Relaxed structures: I-42m Cu2CdSnTe4(101) on P63mc ZnO(11-20)

2 cells of Cu2CdSnTe4(101) on 3 of ZnO(11-20), with [1-1-1] along [1-101]; the film is strained by +3.0% and −1.2% in the plane and −0.6% along its normal. The learned potential PET-MAD placed the film on the substrate, for up to three pairs of terminations. DFT then relaxed up to 6 Å on each side of the interface, with the rest of the substrate held and the rest of the film rigid, and the same atoms of each slab alone.

The interface (8 Cd, 16 Cu, 84 O, 8 Sn, 32 Te and 84 Zn atoms), relaxed in r2SCAN+rVV10:
232
Lattice="5.2019 5.5981 0 -10.4037 5.5981 0 0 0 57.6" pbc="T T F"
O -4.56 4.628 7.062
O 0.642 4.628 7.062
O -7.161 6.578 7.059
O -1.959 6.578 7.059
O 3.242 6.578 7.059
O -4.56 10.227 7.062
Zn -0.137 0.711 7.305
Zn -7.939 4.895 7.307
Zn -2.737 4.895 7.307
Zn 2.465 4.895 7.307
Zn -5.339 6.309 7.305
Zn -0.137 6.309 7.305
Zn -2.601 1.911 8.63
Zn -5.202 3.692 8.628
Zn 0 3.692 8.628
Zn -7.803 7.509 8.63
Zn -2.601 7.509 8.63
Zn -5.202 9.29 8.628
O 0.631 1.844 8.681
O -1.97 3.761 8.68
O 3.232 3.761 8.68
O -4.571 7.442 8.681
O 0.631 7.442 8.681
O -1.97 9.359 8.68
Zn -0.009 0.916 10.311
Zn -7.811 4.683 10.312
O -4.584 4.651 10.278
Zn -2.61 4.683 10.312
O 0.618 4.651 10.278
Zn 2.592 4.683 10.312
O -7.186 6.548 10.277
Zn -5.211 6.514 10.311
O -1.984 6.548 10.277
Zn -0.009 6.514 10.311
O 3.218 6.548 10.277
O -4.584 10.249 10.278
Zn -2.599 1.866 11.9
O 0.627 1.866 11.9
Zn -5.2 3.732 11.9
O -1.974 3.732 11.9
Zn 0.002 3.732 11.9
O 3.228 3.732 11.9
Zn -7.801 7.464 11.9
O -4.574 7.464 11.9
Zn -2.599 7.464 11.9
O 0.627 7.464 11.9
Zn -5.2 9.33 11.9
O -1.974 9.33 11.9
Zn 0.002 0.933 13.516
Zn -7.801 4.665 13.516
O -4.574 4.665 13.516
Zn -2.599 4.665 13.516
O 0.627 4.665 13.516
Zn 2.603 4.665 13.516
O -7.175 6.531 13.516
Zn -5.2 6.531 13.516
O -1.974 6.531 13.516
Zn 0.002 6.531 13.516
O 3.228 6.531 13.516
O -4.574 10.263 13.516
Zn -2.599 1.866 15.132
O 0.627 1.866 15.132
Zn -5.2 3.732 15.132
O -1.974 3.732 15.132
Zn 0.002 3.732 15.132
O 3.228 3.732 15.132
Zn -7.801 7.464 15.132
O -4.574 7.464 15.132
Zn -2.599 7.464 15.132
O 0.627 7.464 15.132
Zn -5.2 9.33 15.132
O -1.974 9.33 15.132
Zn 0.002 0.933 16.748
Zn -7.801 4.665 16.748
O -4.574 4.665 16.748
Zn -2.599 4.665 16.748
O 0.627 4.665 16.748
Zn 2.603 4.665 16.748
O -7.175 6.531 16.748
Zn -5.2 6.531 16.748
O -1.974 6.531 16.748
Zn 0.002 6.531 16.748
O 3.228 6.531 16.748
O -4.574 10.263 16.748
Zn -2.599 1.866 18.364
O 0.627 1.866 18.364
Zn -5.2 3.732 18.364
O -1.974 3.732 18.364
Zn 0.002 3.732 18.364
O 3.228 3.732 18.364
Zn -7.801 7.464 18.364
O -4.574 7.464 18.364
Zn -2.599 7.464 18.364
O 0.627 7.464 18.364
Zn -5.2 9.33 18.364
O -1.974 9.33 18.364
Zn 0.002 0.933 19.98
Zn -7.801 4.665 19.98
O -4.574 4.665 19.98
Zn -2.599 4.665 19.98
O 0.627 4.665 19.98
Zn 2.603 4.665 19.98
O -7.175 6.531 19.98
Zn -5.2 6.531 19.98
O -1.974 6.531 19.98
Zn 0.002 6.531 19.98
O 3.228 6.531 19.98
O -4.574 10.263 19.98
Zn -2.599 1.866 21.596
O 0.627 1.866 21.596
Zn -5.2 3.732 21.596
O -1.974 3.732 21.596
Zn 0.002 3.732 21.596
O 3.228 3.732 21.596
Zn -7.801 7.464 21.596
O -4.574 7.464 21.596
Zn -2.599 7.464 21.596
O 0.627 7.464 21.596
Zn -5.2 9.33 21.596
O -1.974 9.33 21.596
Zn -0.017 0.955 23.213
Zn -2.592 4.65 23.221
O 0.645 4.646 23.216
Zn -7.82 4.702 23.171
O -4.566 4.681 23.183
Zn 2.618 4.651 23.241
Zn -5.204 6.535 23.207
O -1.964 6.511 23.183
Zn 0.011 6.508 23.201
O 3.217 6.522 23.216
O -7.18 6.56 23.23
O -4.591 10.284 23.2
Zn -5.223 3.692 24.74
O -1.995 9.338 24.747
O 0.627 1.868 24.819
O -1.958 3.7 24.814
Zn 0.009 3.734 24.835
O 0.631 7.443 24.804
Zn -7.813 7.489 24.849
O -4.582 7.486 24.808
Zn -2.602 7.469 24.771
Zn -5.2 9.347 24.799
Zn -2.599 1.838 24.86
O 3.231 3.752 24.914
O -4.582 4.645 26.331
O -1.955 6.497 26.344
Zn -2.617 4.648 26.431
Zn -7.806 4.698 26.365
Zn -5.216 6.478 26.402
O -4.599 10.319 26.441
Zn 0.009 1.011 26.486
O 0.667 4.657 26.461
Zn 0.019 6.513 26.456
O 3.25 6.503 26.475
O -7.19 6.559 26.473
Zn 2.612 4.665 26.556
Zn -5.281 3.493 27.761
Zn -2.686 7.53 27.829
Zn -5.217 9.159 27.804
O -1.948 9.28 27.821
O 0.746 2.049 27.969
O -2.031 3.791 28.045
Zn -0.139 3.768 27.994
O -4.615 7.416 27.978
O 0.725 7.409 27.998
Zn -2.59 1.93 28.105
Zn -7.79 7.293 28.173
O 3.288 3.62 28.323
Te -0.763 1.06 29.841
Sn -4.277 4.774 29.91
Sn 3.031 4.353 30.276
Te -2.319 6.723 30.252
Te -7.218 5.452 30.363
Te 0.272 4.919 30.585
Cu -3.066 8.927 31.418
Cu -0.848 2.868 31.67
Te -5.518 9.031 32.223
Te -3.252 3.485 32.268
Cd -7.119 6.746 32.826
Cd 0.604 6.707 32.841
Te -2.115 7.393 33.446
Te 0.535 1.688 33.486
Cu 4.578 5.075 34.193
Cu -3.206 5.162 34.228
Te -5.604 5.769 35.015
Te 2.199 5.769 35.015
Sn 0.698 3.478 35.623
Sn -1.903 9.076 35.623
Te -2.031 3.941 36.195
Te -4.632 9.539 36.195
Cu -3.22 1.797 36.999
Cu -5.82 7.395 36.999
Te 2.184 2.43 37.755
Te -0.417 8.028 37.755
Cd -9.729 5.717 38.388
Cd -1.927 5.717 38.388
Te -4.68 6.189 38.97
Te 3.123 6.189 38.97
Cu -5.83 4.025 39.765
Cu 1.973 4.025 39.765
Te -8.23 4.638 40.534
Te -0.428 4.638 40.534
Sn -1.929 2.347 41.142
Sn -4.53 7.945 41.142
Te -4.658 2.81 41.715
Te -7.259 8.408 41.715
Cu -8.447 6.264 42.519
Cu -0.645 6.264 42.519
Te -0.442 1.3 43.275
Te -3.043 6.898 43.275
Cd -4.553 4.587 43.907
Cd 3.249 4.587 43.907
Te -7.307 5.059 44.49
Te 0.496 5.059 44.49
Cu -0.654 2.894 45.284
Cu -3.255 8.492 45.284
Te -3.035 3.509 46.028
Te -5.636 9.107 46.028
Sn -7.143 6.844 46.653
Sn 0.66 6.844 46.653
Te 0.509 1.655 47.257
Te -2.092 7.253 47.257
Cu -3.073 4.952 48.165
Cu -5.674 10.55 48.165
Te -5.623 5.624 48.668
Te 2.18 5.624 48.668
Cd -0.04 3.801 49.019
Cd -2.641 9.399 49.019
Cu -2.829 2.29 49.608
Cu -5.429 7.888 49.608
Te -2.215 4.442 50.529
Te -4.816 10.04 50.529

The strained slab of I-42m Cu2CdSnTe4(101) alone (8 Cd, 16 Cu, 8 Sn and 32 Te atoms), relaxed in r2SCAN+rVV10:
64
Lattice="5.2019 5.5981 0 -10.4037 5.5981 0 0 0 34.56" pbc="T T F"
Te -0.389 1.299 6.779
Te -2.991 6.895 6.78
Te -7.3 5.141 7.771
Te 0.504 5.141 7.771
Sn -4.534 5.047 7.879
Sn 3.271 5.049 7.879
Cu -0.579 3.005 8.715
Cu -3.181 8.601 8.715
Te -3.021 3.462 9.556
Te -5.622 9.06 9.556
Cd -7.229 6.76 10.112
Cd 0.574 6.761 10.113
Te 0.466 1.743 10.723
Te -2.135 7.341 10.723
Cu -3.27 5.145 11.496
Cu 4.533 5.145 11.496
Te -5.661 5.773 12.284
Te 2.142 5.773 12.284
Sn 0.641 3.482 12.892
Sn -1.96 9.08 12.892
Te -2.089 3.945 13.464
Te -4.689 9.543 13.464
Cu -3.277 1.801 14.268
Cu -5.878 7.399 14.268
Te 2.127 2.435 15.025
Te -0.474 8.033 15.025
Cd -9.787 5.722 15.657
Cd -1.984 5.722 15.657
Te -4.737 6.194 16.239
Te 3.066 6.194 16.239
Cu -5.888 4.029 17.034
Cu 1.915 4.029 17.034
Te -8.288 4.643 17.803
Te -0.485 4.643 17.803
Sn -1.986 2.351 18.412
Sn -4.587 7.949 18.412
Te -4.715 2.814 18.984
Te -7.316 8.412 18.984
Cu -8.505 6.268 19.788
Cu -0.702 6.268 19.788
Te -0.5 1.304 20.544
Te -3.101 6.902 20.544
Cd -4.611 4.591 21.177
Cd 3.192 4.591 21.177
Te -7.364 5.063 21.759
Te 0.439 5.063 21.759
Cu -0.712 2.899 22.554
Cu -3.312 8.497 22.554
Te -3.093 3.513 23.297
Te -5.694 9.111 23.297
Sn -7.2 6.848 23.922
Sn 0.603 6.848 23.922
Te 0.452 1.659 24.526
Te -2.149 7.257 24.526
Cu -3.13 4.956 25.434
Cu -5.731 10.554 25.434
Te -5.68 5.628 25.938
Te 2.123 5.628 25.938
Cd -0.097 3.805 26.289
Cd -2.698 9.403 26.289
Cu -2.886 2.294 26.878
Cu -5.487 7.892 26.878
Te -2.273 4.447 27.798
Te -4.874 10.045 27.798

The interface (8 Cd, 16 Cu, 84 O, 8 Sn, 32 Te and 84 Zn atoms), relaxed in r2SCAN+rVV10:
232
Lattice="5.2019 5.5981 0 -10.4037 5.5981 0 0 0 57.6" pbc="T T F"
O -4.56 4.628 7.183
O 0.642 4.628 7.183
O -7.161 6.578 7.181
O -1.959 6.578 7.181
O 3.242 6.578 7.181
O -4.56 10.227 7.183
Zn -0.137 0.711 7.426
Zn -7.939 4.895 7.429
Zn -2.737 4.895 7.429
Zn 2.465 4.895 7.429
Zn -5.339 6.309 7.426
Zn -0.137 6.309 7.426
Zn -5.202 3.692 8.75
Zn 0 3.692 8.75
Zn -5.202 9.29 8.75
O 0.631 1.844 8.802
Zn -2.601 1.911 8.751
O -1.97 3.761 8.801
O 3.232 3.761 8.801
O -4.571 7.442 8.802
O 0.631 7.442 8.802
Zn -7.803 7.509 8.751
Zn -2.601 7.509 8.751
O -1.97 9.359 8.801
Zn -0.009 0.916 10.432
Zn -7.811 4.683 10.434
O -4.584 4.651 10.399
Zn -2.61 4.683 10.434
O 0.618 4.651 10.399
Zn 2.592 4.683 10.434
O -7.186 6.548 10.399
Zn -5.211 6.514 10.432
O -1.984 6.548 10.399
Zn -0.009 6.514 10.432
O 3.218 6.548 10.399
O -4.584 10.249 10.399
Zn -2.599 1.866 12.021
O 0.627 1.866 12.021
Zn -5.2 3.732 12.021
O -1.974 3.732 12.021
Zn 0.002 3.732 12.021
O 3.228 3.732 12.021
Zn -7.801 7.464 12.021
O -4.574 7.464 12.021
Zn -2.599 7.464 12.021
O 0.627 7.464 12.021
Zn -5.2 9.33 12.021
O -1.974 9.33 12.021
Zn 0.002 0.933 13.637
Zn -7.801 4.665 13.637
O -4.574 4.665 13.637
Zn -2.599 4.665 13.637
O 0.627 4.665 13.637
Zn 2.603 4.665 13.637
O -7.175 6.531 13.637
Zn -5.2 6.531 13.637
O -1.974 6.531 13.637
Zn 0.002 6.531 13.637
O 3.228 6.531 13.637
O -4.574 10.263 13.637
Zn -2.599 1.866 15.253
O 0.627 1.866 15.253
Zn -5.2 3.732 15.253
O -1.974 3.732 15.253
Zn 0.002 3.732 15.253
O 3.228 3.732 15.253
Zn -7.801 7.464 15.253
O -4.574 7.464 15.253
Zn -2.599 7.464 15.253
O 0.627 7.464 15.253
Zn -5.2 9.33 15.253
O -1.974 9.33 15.253
Zn 0.002 0.933 16.869
Zn -7.801 4.665 16.869
O -4.574 4.665 16.869
Zn -2.599 4.665 16.869
O 0.627 4.665 16.869
Zn 2.603 4.665 16.869
O -7.175 6.531 16.869
Zn -5.2 6.531 16.869
O -1.974 6.531 16.869
Zn 0.002 6.531 16.869
O 3.228 6.531 16.869
O -4.574 10.263 16.869
Zn -2.599 1.866 18.485
O 0.627 1.866 18.485
Zn -5.2 3.732 18.485
O -1.974 3.732 18.485
Zn 0.002 3.732 18.485
O 3.228 3.732 18.485
Zn -7.801 7.464 18.485
O -4.574 7.464 18.485
Zn -2.599 7.464 18.485
O 0.627 7.464 18.485
Zn -5.2 9.33 18.485
O -1.974 9.33 18.485
Zn 0.002 0.933 20.102
Zn -7.801 4.665 20.102
O -4.574 4.665 20.102
Zn -2.599 4.665 20.102
O 0.627 4.665 20.102
Zn 2.603 4.665 20.102
O -7.175 6.531 20.102
Zn -5.2 6.531 20.102
O -1.974 6.531 20.102
Zn 0.002 6.531 20.102
O 3.228 6.531 20.102
O -4.574 10.263 20.102
Zn -2.599 1.866 21.718
O 0.627 1.866 21.718
Zn -5.2 3.732 21.718
O -1.974 3.732 21.718
Zn 0.002 3.732 21.718
O 3.228 3.732 21.718
Zn -7.801 7.464 21.718
O -4.574 7.464 21.718
Zn -2.599 7.464 21.718
O 0.627 7.464 21.718
Zn -5.2 9.33 21.718
O -1.974 9.33 21.718
Zn -0.026 0.916 23.298
Zn 2.582 4.649 23.346
Zn -7.82 4.658 23.315
O -4.545 4.658 23.333
O 0.607 4.676 23.346
O -7.168 6.511 23.311
Zn -5.196 6.513 23.314
O -1.965 6.519 23.326
Zn 0.007 6.546 23.341
O 3.202 6.519 23.331
O -4.587 10.257 23.322
Zn -2.564 4.648 23.361
O 0.611 1.907 24.844
Zn -2.599 1.867 24.933
Zn -5.184 3.756 24.934
O -4.584 7.444 24.924
Zn -2.617 7.445 24.929
Zn -7.833 7.461 24.883
Zn -5.25 9.293 24.904
O -1.948 9.297 24.895
O -1.984 3.739 25.03
O 3.183 3.727 24.989
Zn 0.009 3.761 24.987
O 0.627 7.487 24.975
O -4.575 10.335 26.419
Zn 0.028 0.992 26.498
Zn -7.828 4.659 26.451
O -7.162 6.488 26.479
O 3.252 6.455 26.51
O -4.593 4.627 26.639
O 0.603 4.765 26.597
Zn -5.196 6.53 26.581
O -2.008 6.529 26.568
Zn -0.048 6.582 26.576
Zn 2.577 4.613 26.672
Zn -2.611 4.655 26.679
O 0.743 2.207 27.787
Zn -7.8 7.607 27.893
Zn -2.498 1.804 28.047
Zn -5.353 3.52 28.024
Zn -5.15 9.43 28.038
O -4.693 7.595 28.077
O -2.04 9.309 28.072
Zn -0.138 3.82 28.165
Zn -2.807 7.461 28.15
O -2.066 3.634 28.322
O 3.321 3.715 28.274
O 0.758 7.42 28.266
Cu -8.216 4.804 29.386
Cu 0.395 5.997 29.582
Te 0.1 0.443 29.93
Cd -3.341 3.919 30.336
Te -2.018 6.309 30.251
Cd -6.488 9.37 30.625
Te 1.235 4.182 31.12
Te -6.226 4.366 31.096
Cu 0.182 1.96 32.016
Cu -2.238 7.957 32.148
Te -2.2 2.675 32.647
Te -4.722 8.393 32.647
Sn 1.526 5.987 33.319
Sn -6.123 6.077 33.3
Te -8.872 6.472 33.89
Te -1.163 6.487 33.962
Cu -2.318 4.332 34.684
Cu -4.919 9.931 34.684
Te -4.717 4.966 35.44
Te 3.086 4.966 35.44
Cd 1.576 2.655 36.072
Cd -1.025 8.253 36.072
Te -1.178 3.127 36.655
Te -3.779 8.725 36.655
Cu -4.929 6.561 37.449
Cu 2.874 6.561 37.449
Te -7.329 7.174 38.219
Te 0.474 7.174 38.219
Sn -8.83 4.883 38.827
Sn -1.028 4.883 38.827
Te -3.757 5.346 39.399
Te 4.046 5.346 39.399
Cu -4.945 3.202 40.204
Cu 2.858 3.202 40.204
Te 0.459 3.835 40.96
Te -2.142 9.433 40.96
Cd -1.051 1.524 41.592
Cd -3.652 7.122 41.592
Te -6.405 7.594 42.174
Te 1.397 7.594 42.174
Cu -7.556 5.43 42.969
Cu 0.247 5.43 42.969
Te -9.956 6.043 43.738
Te -2.153 6.043 43.738
Sn -3.654 3.752 44.347
Sn -6.255 9.35 44.347
Te -6.384 4.215 44.919
Te 1.419 4.215 44.919
Cu 0.239 2.066 45.743
Cu -2.362 7.664 45.743
Te -2.17 2.73 46.489
Te -4.771 8.328 46.489
Cd -6.175 5.974 47.156
Cd 1.628 5.974 47.156
Te -8.975 6.361 47.647
Te -1.173 6.361 47.647
Cu -2.515 4.286 48.529
Cu -5.116 9.884 48.529
Sn 1.2 2.948 49.297
Sn -1.401 8.546 49.297
Te -4.81 5.037 49.495
Te 2.993 5.037 49.495
Te -1.229 2.983 50.385
Te -3.83 8.581 50.385

The strained slab of I-42m Cu2CdSnTe4(101) alone (8 Cd, 16 Cu, 8 Sn and 32 Te atoms), relaxed in r2SCAN+rVV10:
64
Lattice="5.2019 5.5981 0 -10.4037 5.5981 0 0 0 34.56" pbc="T T F"
Te 0.239 0.819 6.803
Te -2.36 6.417 6.805
Cu -8.126 5.437 7.662
Cu -0.32 5.434 7.657
Cd -3.413 4.44 8.325
Cd -6.015 10.039 8.325
Te -6.29 4.136 8.632
Te 1.513 4.134 8.634
Cu 0.305 1.828 9.162
Cu -2.297 7.431 9.162
Te -2.07 2.664 10.056
Te -4.671 8.264 10.056
Sn -6.245 6.008 10.714
Sn 1.557 6.007 10.714
Te -8.967 6.455 11.265
Te -1.165 6.455 11.265
Cu -2.315 4.305 12.063
Cu -4.916 9.903 12.063
Te -4.714 4.938 12.819
Te 3.089 4.938 12.819
Cd 1.579 2.627 13.451
Cd -1.022 8.225 13.451
Te -1.174 3.099 14.034
Te -3.775 8.697 14.034
Cu -4.926 6.533 14.828
Cu 2.877 6.533 14.828
Te -7.326 7.146 15.598
Te 0.477 7.146 15.598
Sn -8.827 4.855 16.206
Sn -1.024 4.855 16.206
Te -3.753 5.318 16.778
Te 4.049 5.318 16.778
Cu -4.942 3.174 17.583
Cu 2.861 3.174 17.583
Te 0.462 3.807 18.339
Te -2.139 9.405 18.339
Cd -1.048 1.496 18.971
Cd -3.649 7.095 18.971
Te -6.402 7.566 19.554
Te 1.401 7.566 19.554
Cu -7.552 5.402 20.348
Cu 0.25 5.402 20.348
Te -9.953 6.015 21.118
Te -2.15 6.015 21.118
Sn -3.651 3.724 21.726
Sn -6.252 9.322 21.726
Te -6.38 4.187 22.298
Te 1.423 4.187 22.298
Cu 0.242 2.039 23.123
Cu -2.359 7.637 23.123
Te -2.166 2.702 23.868
Te -4.767 8.3 23.868
Cd -6.172 5.947 24.536
Cd 1.631 5.947 24.536
Te -8.972 6.333 25.026
Te -1.169 6.333 25.026
Cu -2.511 4.259 25.909
Cu -5.112 9.857 25.909
Sn 1.203 2.92 26.676
Sn -1.398 8.518 26.676
Te -4.807 5.009 26.874
Te 2.996 5.009 26.874
Te -1.226 2.955 27.764
Te -3.827 8.553 27.764
